Relaxed structures from a DFT study of interstitial H in amorphous In-Ga-Zn oxide (In:Ga:Zn = 1:3:2)

They can include metastable forms and reference structures, such as a clean host or a free molecule. Learned potentials proposed many of the starting structures, and made any amorphous part.

A periodic cell (Ga36HIn12O96Zn24, charge +1), relaxed in HSE06:
169
Lattice="12.808 0 0 0 12.808 0 0 0 12.808" pbc="T T T"
Ga 4.868 7.813 0.011
O 0.49 2.841 0.211
O 1.5 9.669 0.177
Ga 1.825 7.869 0.273
Zn 3.158 10.545 0.32
Ga 4.849 4.754 0.361
O 7.718 12.535 0.495
O 10.487 1.638 0.566
O 7.827 2.273 0.822
O 9.962 4.553 0.799
O 10.334 7.87 0.777
O 4.758 9.49 0.824
In 1.61 1.02 0.904
Ga 8.106 10.833 0.867
O 5.084 0.358 1.16
O 5.109 6.412 1.205
O 12.087 10.728 1.503
O 2.589 12.029 1.546
In 10.888 12.486 1.541
Ga 6.809 0.911 1.553
O 5.459 3.543 1.604
O 7.92 7.079 1.629
Ga 10.038 2.971 1.78
Zn 9.638 6.188 1.788
Ga 0.494 3.6 1.979
O 2.422 7.7 2.01
O 2.142 2.672 2.139
O 9.492 10.907 2.095
O 0.093 0.357 2.273
In 10.881 9.226 2.303
O 7.088 10.286 2.298
Zn 0.883 11.345 2.41
Ga 6.422 6.692 2.529
Ga 4.073 12.486 2.539
Ga 5.412 9.591 2.598
O 0.739 5.231 2.699
O 11.687 3.075 2.804
O 12.395 7.983 2.891
In 3.95 3.093 2.985
Zn 7.018 3.492 3.014
Zn 2.482 6.006 3.087
O 10.25 0.674 3.266
O 8.911 3.015 3.281
Ga 1.318 8.448 3.28
O 6.982 0.91 3.366
O 4.519 10.963 3.413
O 5.724 8.05 3.51
O 10.097 5.926 3.636
O 3.829 1.044 3.742
Ga 8.319 10.457 3.743
O 3.942 5.027 3.756
O 1.36 10.162 3.822
O 6.946 5.462 3.854
O 9.626 9.158 3.958
Ga 8.676 1.093 4.103
In 12.167 1.132 4.085
In 12.267 6.283 4.12
O 5.593 3.088 4.409
Zn 10.605 3.794 4.475
O 1.625 7.166 4.593
Ga 8.595 5.821 4.762
O 1.106 1.969 4.908
O 8.725 11.963 4.923
Zn 5.549 1.263 5.042
O 12.156 11.978 5
Ga 5.253 4.846 5.132
O 7.097 10.003 5.143
Ga 2.598 1.056 5.228
Ga 0.838 11.02 5.395
O 2.362 12.054 5.417
O 12.062 4.824 5.536
Zn 6.087 8.391 5.54
In 4.153 10.914 5.517
O 11.534 7.724 5.644
Ga 9.869 8.47 5.62
O 4.166 8.906 5.565
O 11.286 2.235 5.675
O 9.267 4.49 5.804
O 8.414 1.607 5.884
O 8.442 7.315 5.871
Zn 10.515 11.643 5.898
O 5.69 12.366 5.927
Zn 0.31 3.301 6.112
Ga 7.302 11.541 6.143
In 2.978 7.318 6.19
O 3.879 1.481 6.456
O 6.542 4.624 6.468
O 4.286 5.752 6.482
Zn 7.891 3.351 6.655
O 9.978 9.956 6.728
O 0.694 9.902 6.812
Ga 10.024 1.66 6.853
Ga 12.662 8.252 6.931
Zn 10.688 4.931 7.136
O 1.797 3.706 7.29
O 1.16 7.03 7.369
O 6.437 7.871 7.419
O 10.55 0.059 7.534
O 3.797 11.246 7.629
Ga 4.023 0.243 7.808
Ga 8.12 7.113 7.866
O 7.668 11.337 7.941
O 9.924 6.479 7.994
O 9.497 2.937 8.065
Zn 0.951 5.239 8.097
O 3.453 8.149 8.113
In 5.481 4.901 8.197
O 12.095 4.186 8.263
Ga 9.113 10.272 8.318
Ga 2.429 2.729 8.644
O 12.016 8.629 8.633
Ga 5.183 7.802 8.735
O 2.547 0.885 8.783
O 6.809 3.137 8.837
Ga 3.548 9.912 8.796
Zn 0.296 10.311 8.796
O 5.338 0.578 9.017
O 8.897 8.59 9.043
O 4.085 3.441 9.125
O 7.283 5.95 9.06
Ga 10.562 7.656 9.228
Zn 1.761 7.78 9.22
Ga 11.118 12.72 9.281
O 0.016 12.059 9.44
Ga 8.447 2.582 9.498
Zn 6.961 12.372 9.491
Ga 5.416 2.289 9.668
Ga 12.099 3.171 9.742
O 4.838 6.264 9.698
O 5.106 9.395 9.66
O 1.948 9.688 9.682
O 10.03 11.185 9.659
O 1.518 5.979 9.917
O 8.373 0.829 10.081
O 1.143 2.767 10.106
O 11.315 1.538 10.209
In 1.568 0.256 10.504
Zn 3.286 5.871 10.813
Ga 6.933 6.171 10.844
O 11.126 6.926 10.78
H 2.733 10.711 10.833
Zn 12.768 5.758 11.046
O 11.519 4.26 11.137
Zn 6.321 9.779 11.112
O 6.165 11.644 11.139
O 8.786 3.271 11.179
O 3.033 11.525 11.308
O 5.754 1.956 11.417
Ga 10.002 10.593 11.408
O 8.651 6.182 11.588
O 11.56 9.659 11.6
O 6.4 7.862 11.721
In 4.762 0.19 11.841
Zn 2.127 3.17 11.836
Ga 9.81 4.742 11.758
O 6.098 4.851 11.81
O 2.874 1.289 11.953
O 3.283 7.527 11.977
In 8.892 1.002 12.087
Zn 11.969 1.673 12.122
O 0.362 0.001 12.227
Zn 7.005 3.246 12.223
Ga 11.577 7.94 12.24
O 8.449 9.796 12.159
O 3.247 4.614 12.31
O 10.242 12.145 12.302
O 0.318 7.008 12.545
Zn 0.06 10.85 12.453
Zn 8.382 7.8 12.707

A periodic cell (Ga36HIn12O96Zn24, charge +1), relaxed in r2SCAN:
169
Lattice="12.808 0 0 0 12.808 0 0 0 12.808" pbc="T T T"
Ga 4.89 7.843 0.002
O 1.474 9.597 0.048
Zn 3.155 10.603 0.017
O 0.543 2.919 0.221
Ga 1.86 7.744 0.286
Ga 4.856 4.753 0.364
O 10.534 1.611 0.531
O 7.909 12.565 0.559
H 0.767 9.882 0.679
O 9.955 4.528 0.787
O 10.348 7.823 0.754
O 4.723 9.53 0.797
In 1.666 1.058 0.903
O 7.891 2.292 0.861
Ga 8.108 10.816 0.882
O 5.154 0.287 1.135
O 5.102 6.422 1.196
O 12.243 10.664 1.327
O 2.612 11.976 1.442
In 10.929 12.466 1.501
Ga 6.857 0.899 1.554
O 5.467 3.517 1.596
O 7.939 7.057 1.644
Ga 9.986 2.925 1.763
Zn 9.649 6.154 1.8
Ga 0.486 3.628 1.992
O 2.436 7.715 2.027
O 9.57 10.867 2.039
O 2.12 2.669 2.201
O 0.102 0.35 2.253
In 10.922 9.217 2.255
O 7.078 10.323 2.311
Zn 0.915 11.397 2.424
Ga 6.418 6.686 2.52
Ga 4.093 12.415 2.499
Ga 5.372 9.604 2.6
O 0.747 5.257 2.712
O 11.672 3.067 2.788
O 12.433 7.993 2.876
In 3.958 3.058 2.997
Zn 7.013 3.469 3.018
Zn 2.495 6.006 3.132
O 10.237 0.669 3.215
O 8.907 3.002 3.311
Ga 1.348 8.459 3.329
O 6.977 0.889 3.381
O 5.743 8.059 3.495
O 4.49 10.941 3.481
O 3.816 0.98 3.721
O 3.967 5.022 3.732
O 10.08 5.913 3.654
O 6.924 5.431 3.83
O 1.359 10.194 3.825
Ga 8.319 10.424 3.752
O 9.623 9.121 3.915
Ga 8.681 1.071 4.117
In 12.155 1.141 4.067
In 12.259 6.289 4.134
O 5.591 3.052 4.431
Zn 10.592 3.794 4.461
O 1.636 7.166 4.622
Ga 8.554 5.781 4.772
O 1.111 1.934 4.929
O 8.728 11.948 4.91
Zn 5.535 1.206 5.038
O 12.123 11.964 4.958
Ga 5.251 4.837 5.125
Ga 2.61 1.019 5.242
O 7.116 9.967 5.157
Ga 0.804 11.02 5.42
O 12.053 4.801 5.532
O 4.184 8.852 5.541
O 2.348 12.026 5.539
O 11.496 7.712 5.625
Zn 6.106 8.355 5.554
Ga 9.816 8.429 5.59
O 11.281 2.227 5.664
In 4.112 10.848 5.686
O 9.246 4.454 5.807
O 8.416 1.572 5.915
O 8.352 7.303 5.853
Zn 10.518 11.609 5.917
O 5.659 12.324 5.987
Zn 0.319 3.299 6.104
Ga 7.295 11.519 6.138
In 2.958 7.329 6.278
O 6.577 4.68 6.436
O 3.905 1.457 6.463
O 4.256 5.711 6.484
Zn 7.848 3.316 6.661
O 9.917 9.922 6.698
O 0.579 9.919 6.836
Ga 10.046 1.638 6.865
Ga 12.58 8.247 6.958
Zn 10.654 4.894 7.139
O 1.812 3.725 7.268
O 1.085 7.037 7.389
O 10.615 0.036 7.546
O 6.399 7.907 7.493
Ga 4.029 0.221 7.84
O 9.893 6.477 7.949
Ga 8.068 7.077 7.87
O 3.765 11.215 7.868
O 7.649 11.31 7.933
O 9.583 2.95 8.069
Zn 0.955 5.249 8.089
In 5.481 4.972 8.17
O 3.393 8.155 8.157
O 12.098 4.219 8.252
Ga 9.067 10.198 8.3
Ga 2.447 2.764 8.639
O 11.875 8.646 8.623
O 2.51 0.911 8.743
O 6.857 3.067 8.727
Ga 5.076 7.959 8.768
Zn 0.228 10.255 8.845
O 7.338 5.824 9.034
O 5.32 0.565 9.103
O 4.118 3.474 9.136
O 8.835 8.545 9.099
Zn 1.8 7.778 9.229
Ga 10.509 7.593 9.251
Ga 11.056 12.697 9.337
Ga 8.487 2.588 9.47
Ga 3.454 10.299 9.468
Zn 7.014 12.377 9.469
O 9.95 11.147 9.632
Ga 5.465 2.316 9.661
Ga 12.103 3.157 9.692
O 12.721 11.925 9.728
O 4.935 6.34 9.754
O 1.78 9.607 9.787
O 1.559 5.947 9.917
O 5.021 9.411 9.891
O 8.486 0.804 10.007
O 1.157 2.817 10.093
O 11.318 1.542 10.203
In 1.676 0.224 10.508
Zn 3.336 5.885 10.784
Ga 6.875 6.164 10.793
O 11.135 6.822 10.775
Zn 0.006 5.679 11.033
O 3.3 11.545 11.046
O 8.809 3.244 11.172
O 11.542 4.185 11.161
Zn 6.416 9.789 11.164
O 6.384 11.667 11.18
Ga 9.899 10.501 11.349
O 5.87 1.953 11.402
O 8.629 6.157 11.542
O 11.493 9.589 11.522
Ga 9.822 4.749 11.736
O 6.442 7.845 11.749
In 4.833 0.176 11.761
Zn 2.155 3.208 11.799
O 6.101 4.823 11.805
In 8.964 1.001 12.027
O 2.929 1.34 11.95
O 3.297 7.547 11.965
Zn 12.467 11.203 11.999
Zn 12.01 1.865 12.094
O 0.412 0.145 12.209
Ga 11.59 7.886 12.209
O 8.411 9.75 12.185
O 10.391 12.068 12.19
Zn 7.054 3.265 12.268
O 3.245 4.66 12.315
O 0.329 6.947 12.544
Zn 8.37 7.725 12.705

A periodic cell (Ga36HIn12O96Zn24, charge +1), relaxed in HSE06:
169
Lattice="12.808 0 0 0 12.808 0 0 0 12.808" pbc="T T T"
Ga 4.899 7.836 0.01
Zn 3.162 10.6 0.02
O 1.48 9.593 0.071
O 0.526 2.889 0.226
Ga 1.862 7.733 0.291
Ga 4.86 4.758 0.365
O 10.522 1.607 0.545
O 7.899 12.534 0.571
H 0.805 9.854 0.732
O 7.849 2.252 0.81
O 9.953 4.529 0.792
O 10.356 7.834 0.764
O 4.728 9.521 0.802
In 1.649 1.044 0.896
Ga 8.13 10.796 0.896
O 5.145 0.274 1.124
O 5.117 6.421 1.201
O 12.24 10.653 1.36
O 2.602 11.978 1.445
Ga 6.847 0.876 1.545
In 10.911 12.465 1.533
O 5.456 3.521 1.596
O 7.941 7.064 1.645
Ga 10.018 2.937 1.768
Zn 9.644 6.156 1.805
Ga 0.489 3.61 1.993
O 2.41 7.7 2.033
O 9.582 10.855 2.053
O 0.086 0.346 2.249
O 2.123 2.656 2.181
In 10.921 9.205 2.27
O 7.096 10.301 2.319
Zn 0.915 11.404 2.44
Ga 6.427 6.691 2.529
Ga 4.086 12.412 2.491
Ga 5.381 9.606 2.6
O 0.73 5.237 2.721
O 11.678 3.057 2.792
O 12.419 7.985 2.905
In 3.954 3.051 2.98
Zn 7.002 3.466 3.024
Zn 2.473 5.993 3.149
O 10.241 0.658 3.24
O 8.903 2.99 3.28
Ga 1.337 8.446 3.338
O 6.978 0.898 3.367
O 5.74 8.061 3.492
O 4.497 10.944 3.468
O 3.805 0.979 3.703
O 3.94 4.992 3.74
O 10.075 5.899 3.659
O 6.928 5.433 3.834
O 1.345 10.18 3.823
Ga 8.322 10.412 3.766
O 9.636 9.124 3.928
Ga 8.674 1.076 4.109
In 12.155 1.135 4.072
In 12.248 6.279 4.139
O 5.572 3.044 4.416
Zn 10.583 3.786 4.475
O 1.64 7.164 4.63
Ga 8.554 5.78 4.781
O 1.107 1.923 4.916
O 8.719 11.944 4.907
Zn 5.522 1.196 5.026
O 12.135 11.966 4.957
Ga 5.226 4.817 5.125
Ga 2.604 1.008 5.221
O 7.134 9.955 5.171
Ga 0.807 11.014 5.413
O 12.048 4.798 5.528
O 4.175 8.874 5.54
O 2.35 12.016 5.516
O 11.495 7.699 5.637
Zn 6.091 8.367 5.559
Ga 9.824 8.431 5.601
O 11.285 2.223 5.659
In 4.112 10.861 5.681
O 9.235 4.451 5.817
O 8.423 1.581 5.9
O 8.372 7.297 5.863
Zn 10.517 11.618 5.903
O 5.665 12.304 5.961
Zn 0.327 3.299 6.091
Ga 7.299 11.511 6.141
In 2.965 7.346 6.274
O 3.894 1.43 6.441
O 6.536 4.638 6.439
O 4.261 5.74 6.469
Zn 7.848 3.316 6.7
O 9.932 9.93 6.695
O 0.588 9.91 6.818
Ga 10.043 1.643 6.853
Ga 12.592 8.245 6.95
Zn 10.651 4.904 7.146
O 1.8 3.722 7.274
O 1.099 7.041 7.378
O 10.609 0.045 7.533
O 6.399 7.908 7.492
Ga 4.012 0.23 7.84
Ga 8.073 7.1 7.88
O 3.75 11.229 7.862
O 7.674 11.325 7.931
O 9.886 6.483 7.964
O 9.58 2.929 8.075
Zn 0.951 5.254 8.092
O 3.402 8.174 8.143
In 5.47 4.997 8.161
O 12.091 4.233 8.266
Ga 9.099 10.229 8.3
O 11.889 8.653 8.608
Ga 2.443 2.783 8.653
O 6.885 3.078 8.74
O 2.534 0.938 8.779
Ga 5.077 7.958 8.764
Zn 0.254 10.263 8.826
O 5.348 0.581 9.038
O 7.317 5.857 9.035
O 4.132 3.482 9.091
O 8.855 8.573 9.082
Ga 10.518 7.615 9.238
Zn 1.81 7.786 9.209
Ga 11.111 12.713 9.304
Ga 8.501 2.575 9.487
Ga 3.464 10.297 9.453
Zn 7.011 12.387 9.468
Ga 5.467 2.318 9.614
O 9.987 11.175 9.635
O 12.78 11.976 9.621
Ga 12.112 3.18 9.709
O 4.915 6.341 9.737
O 1.795 9.613 9.781
O 1.554 5.967 9.916
O 5.027 9.414 9.876
O 8.466 0.81 10.058
O 1.164 2.867 10.095
O 11.342 1.549 10.193
In 1.686 0.185 10.505
Zn 3.328 5.882 10.789
Ga 6.886 6.166 10.8
O 11.138 6.867 10.768
Zn 12.8 5.715 11.023
O 3.308 11.543 11.046
O 8.805 3.251 11.176
O 11.531 4.218 11.155
Zn 6.409 9.8 11.159
O 6.353 11.679 11.169
O 5.801 1.967 11.367
Ga 9.912 10.53 11.35
O 8.638 6.159 11.544
O 11.495 9.608 11.538
Ga 9.813 4.739 11.745
O 6.44 7.849 11.747
In 4.821 0.187 11.762
Zn 2.151 3.191 11.816
O 6.107 4.84 11.814
O 2.903 1.315 11.957
O 3.303 7.534 11.987
In 8.947 0.99 12.063
Zn 12.002 1.809 12.095
Zn 12.473 11.165 12.129
O 0.416 0.109 12.193
Zn 7.025 3.242 12.222
Ga 11.585 7.903 12.212
O 8.425 9.763 12.18
O 10.389 12.071 12.234
O 3.256 4.645 12.312
O 0.322 6.967 12.548
Zn 8.372 7.728 12.704

A periodic cell (Ga36HIn12O96Zn24, charge +1), relaxed in r2SCAN:
169
Lattice="12.808 0 0 0 12.808 0 0 0 12.808" pbc="T T T"
Ga 4.977 7.862 0.023
O 1.553 9.706 0.143
Zn 3.205 10.625 0.054
O 0.465 2.815 0.215
Ga 4.819 4.755 0.321
Ga 1.764 7.911 0.345
O 10.499 1.625 0.546
O 7.777 12.566 0.492
O 9.939 4.531 0.805
O 10.337 7.828 0.759
O 4.76 9.526 0.803
In 1.64 1.004 0.908
O 7.849 2.309 0.916
Ga 8.091 10.837 0.857
O 5.106 0.324 1.158
O 5.064 6.425 1.167
O 12.105 10.685 1.458
O 2.633 11.982 1.466
In 10.904 12.459 1.516
Ga 6.822 0.892 1.567
O 5.447 3.557 1.572
O 7.899 7.062 1.597
Ga 10 2.932 1.777
Zn 9.61 6.164 1.787
Ga 0.472 3.589 1.973
O 2.454 7.692 2.016
O 2.135 2.68 2.133
O 9.494 10.884 2.075
O 0.12 0.311 2.264
In 10.883 9.2 2.296
O 7.053 10.324 2.29
Zn 0.932 11.285 2.328
Ga 6.399 6.683 2.505
Ga 4.085 12.424 2.536
Ga 5.373 9.608 2.625
O 0.729 5.233 2.672
O 11.674 3.054 2.808
O 12.445 7.985 2.855
In 3.956 3.054 2.977
Zn 7.031 3.47 2.959
Zn 2.476 5.971 3.093
O 10.248 0.658 3.239
O 8.915 2.998 3.32
Ga 1.36 8.454 3.317
O 6.976 0.845 3.389
O 5.725 8.044 3.494
O 4.492 10.946 3.504
O 10.074 5.958 3.633
O 3.815 0.999 3.741
O 3.961 5.015 3.721
Ga 8.306 10.45 3.726
O 6.933 5.434 3.805
O 1.399 10.183 3.82
O 9.587 9.119 3.931
Ga 8.681 1.062 4.107
In 12.171 1.105 4.072
In 12.257 6.286 4.107
O 5.617 3.049 4.388
Zn 10.615 3.782 4.463
O 1.645 7.139 4.593
Ga 8.559 5.813 4.755
O 1.117 1.934 4.913
O 8.731 11.948 4.92
Zn 5.545 1.213 5.039
O 12.147 11.952 4.99
Ga 5.28 4.824 5.086
O 7.095 9.99 5.138
Ga 2.615 1.029 5.26
Ga 0.839 11.011 5.406
O 12.072 4.815 5.531
O 4.199 8.852 5.548
O 11.5 7.738 5.595
Zn 6.121 8.364 5.559
Ga 9.814 8.446 5.607
O 2.373 12.033 5.569
O 11.281 2.22 5.676
In 4.13 10.849 5.708
O 9.292 4.498 5.78
O 8.409 1.573 5.893
O 8.333 7.326 5.853
Zn 10.517 11.618 5.903
O 5.664 12.338 6.014
Zn 0.292 3.266 6.102
Ga 7.301 11.523 6.143
In 2.976 7.29 6.227
O 6.628 4.671 6.391
O 3.918 1.485 6.467
O 4.314 5.698 6.461
Zn 7.908 3.334 6.57
O 9.923 9.938 6.713
O 0.679 9.88 6.81
Ga 10.023 1.65 6.873
Ga 12.603 8.256 6.919
Zn 10.673 4.954 7.121
O 1.782 3.705 7.267
O 1.071 6.998 7.342
O 10.566 0.043 7.531
O 6.408 7.965 7.524
Ga 4.033 0.264 7.856
O 9.934 6.558 7.907
Ga 8.099 7.157 7.879
O 3.82 11.239 7.914
O 7.654 11.333 7.947
O 9.438 2.956 8.041
Zn 0.871 5.222 8.042
In 5.582 4.997 8.135
O 3.391 8.087 8.106
O 12.039 4.154 8.246
Ga 9.104 10.267 8.327
O 11.936 8.67 8.601
Ga 2.371 2.774 8.676
O 2.528 0.943 8.771
Ga 5.054 7.945 8.761
Zn 0.31 10.249 8.833
O 6.715 3.198 8.857
O 7.398 5.884 9.029
O 5.294 0.673 9.126
Zn 1.792 7.722 9.14
O 8.866 8.599 9.1
Ga 10.544 7.656 9.231
O 3.976 3.602 9.283
Ga 11.158 12.694 9.275
O 0.054 12.025 9.437
Zn 6.961 12.429 9.442
Ga 8.376 2.637 9.48
Ga 3.46 10.353 9.503
O 10.036 11.185 9.647
Ga 12.064 3.161 9.75
O 4.951 6.309 9.722
Ga 5.34 2.406 9.769
O 1.833 9.527 9.82
O 1.571 5.896 9.863
O 8.357 0.87 10.028
O 4.897 9.298 10.015
O 1.104 2.82 10.122
O 11.299 1.514 10.215
In 1.648 0.187 10.506
Zn 3.39 5.415 10.467
O 11.157 6.877 10.747
Ga 6.919 6.162 10.792
Zn 0.019 5.725 11.005
O 3.295 11.558 11.044
Zn 6.441 9.791 11.123
O 6.301 11.651 11.106
O 8.776 3.261 11.187
O 11.527 4.258 11.152
H 3.248 8.238 11.226
Ga 10.007 10.579 11.391
O 5.763 2.008 11.492
O 8.652 6.168 11.558
O 11.557 9.622 11.569
O 6.472 7.855 11.723
In 4.809 0.184 11.786
Ga 9.815 4.739 11.756
O 6.095 4.838 11.786
O 2.873 1.319 11.949
Zn 2.076 3.174 11.858
In 8.924 1.012 12.03
O 3.304 7.603 11.964
Zn 11.995 1.617 12.106
O 3.222 4.644 12.249
Ga 11.573 7.901 12.211
O 8.454 9.787 12.154
O 0.403 12.762 12.215
Zn 7.032 3.276 12.31
O 10.284 12.142 12.257
Zn 0.062 10.819 12.391
O 0.345 7.001 12.51
Zn 8.405 7.775 12.684

A periodic cell (Ga36HIn12O96Zn24, charge +1), relaxed in HSE06:
169
Lattice="12.808 0 0 0 12.808 0 0 0 12.808" pbc="T T T"
Ga 4.98 7.857 0.035
O 1.552 9.706 0.148
Zn 3.201 10.622 0.062
O 0.46 2.807 0.226
Ga 4.828 4.759 0.323
Ga 1.76 7.915 0.345
O 7.752 12.53 0.492
O 10.493 1.619 0.553
O 9.944 4.53 0.806
O 10.342 7.836 0.771
O 4.764 9.521 0.81
In 1.623 0.998 0.91
O 7.823 2.264 0.854
Ga 8.105 10.822 0.874
O 5.097 0.312 1.151
O 5.075 6.424 1.176
O 12.097 10.685 1.471
O 2.624 11.989 1.468
In 10.902 12.454 1.528
Ga 6.812 0.874 1.555
O 5.442 3.56 1.575
O 7.899 7.057 1.607
Ga 10.031 2.939 1.776
Zn 9.612 6.162 1.789
Ga 0.478 3.581 1.981
O 2.43 7.683 2.017
O 2.138 2.671 2.125
O 9.502 10.877 2.085
O 0.11 0.309 2.263
In 10.891 9.197 2.302
O 7.071 10.298 2.302
Zn 0.928 11.285 2.329
Ga 6.403 6.685 2.518
Ga 4.077 12.422 2.53
Ga 5.382 9.611 2.627
O 0.719 5.221 2.686
O 11.68 3.049 2.81
O 12.434 7.981 2.883
In 3.955 3.049 2.965
Zn 7.021 3.465 2.978
Zn 2.465 5.967 3.108
O 10.254 0.649 3.244
O 8.912 2.988 3.285
Ga 1.353 8.444 3.323
O 6.981 0.862 3.371
O 5.719 8.046 3.492
O 4.499 10.95 3.493
O 10.074 5.946 3.635
O 3.805 0.998 3.727
O 3.939 4.987 3.732
Ga 8.319 10.438 3.735
O 6.933 5.438 3.82
O 1.383 10.173 3.813
O 9.613 9.125 3.94
Ga 8.682 1.062 4.093
In 12.168 1.097 4.073
In 12.249 6.28 4.11
O 5.598 3.041 4.381
Zn 10.609 3.773 4.47
O 1.657 7.144 4.6
Ga 8.565 5.816 4.758
O 1.11 1.918 4.902
O 8.729 11.945 4.913
Zn 5.53 1.204 5.031
O 12.155 11.956 4.991
Ga 5.261 4.807 5.093
O 7.122 9.976 5.149
Ga 2.607 1.014 5.241
Ga 0.838 11.006 5.395
O 12.069 4.812 5.522
O 11.501 7.721 5.611
Zn 6.11 8.378 5.564
Ga 9.827 8.448 5.614
O 4.194 8.876 5.55
O 2.373 12.02 5.55
O 11.285 2.214 5.67
In 4.13 10.863 5.704
O 9.286 4.498 5.782
O 8.428 1.575 5.872
O 8.358 7.322 5.86
Zn 10.52 11.622 5.897
O 5.673 12.318 5.984
Zn 0.3 3.264 6.085
Ga 7.309 11.517 6.138
In 2.99 7.303 6.221
O 6.591 4.613 6.402
O 3.901 1.455 6.453
O 4.33 5.727 6.452
Zn 7.92 3.33 6.588
O 9.937 9.943 6.713
O 0.672 9.879 6.795
Ga 10.027 1.646 6.864
Ga 12.617 8.25 6.915
Zn 10.677 4.97 7.116
O 1.768 3.695 7.273
O 1.088 6.999 7.33
O 10.581 0.049 7.53
O 6.413 7.967 7.523
Ga 4.01 0.269 7.862
O 9.928 6.559 7.922
Ga 8.106 7.179 7.887
O 3.808 11.251 7.912
O 7.675 11.35 7.939
O 9.422 2.927 8.042
Zn 0.874 5.224 8.043
In 5.592 5.009 8.138
O 3.403 8.1 8.09
O 12.032 4.17 8.257
Ga 9.125 10.29 8.323
O 11.95 8.669 8.59
Ga 2.361 2.782 8.688
O 2.533 0.955 8.805
Ga 5.056 7.939 8.754
Zn 0.332 10.251 8.813
O 6.725 3.227 8.893
O 7.384 5.922 9.038
O 5.316 0.696 9.066
Zn 1.81 7.724 9.124
O 8.886 8.62 9.084
Ga 10.554 7.67 9.222
O 3.975 3.602 9.262
Ga 11.185 12.703 9.265
O 0.074 12.028 9.429
Zn 6.959 12.443 9.438
Ga 8.379 2.633 9.495
Ga 3.472 10.353 9.498
Ga 5.334 2.407 9.74
O 4.934 6.304 9.701
O 10.048 11.206 9.653
Ga 12.073 3.18 9.757
O 1.849 9.532 9.805
O 1.571 5.908 9.862
O 4.904 9.296 10
O 8.34 0.882 10.073
O 1.11 2.862 10.127
O 11.33 1.52 10.202
In 1.657 0.164 10.519
Zn 3.387 5.394 10.457
O 11.158 6.907 10.742
Ga 6.934 6.167 10.805
Zn 0.014 5.752 11.004
O 3.301 11.559 11.044
O 11.524 4.279 11.148
Zn 6.43 9.801 11.122
O 6.266 11.661 11.086
O 8.777 3.276 11.185
H 3.257 8.235 11.236
Ga 10 10.596 11.394
O 5.706 2.014 11.47
O 8.662 6.174 11.567
O 11.539 9.633 11.583
O 6.466 7.856 11.727
In 4.8 0.189 11.793
Ga 9.814 4.736 11.762
O 6.102 4.855 11.796
Zn 2.079 3.161 11.876
O 2.853 1.299 11.962
O 3.308 7.617 11.981
In 8.902 1.001 12.066
Zn 11.987 1.605 12.108
O 3.238 4.632 12.245
Ga 11.562 7.912 12.213
O 8.454 9.792 12.158
O 0.4 12.756 12.211
Zn 7.012 3.259 12.266
O 10.266 12.144 12.284
Zn 0.052 10.813 12.405
O 0.334 7.022 12.514
Zn 8.403 7.776 12.696
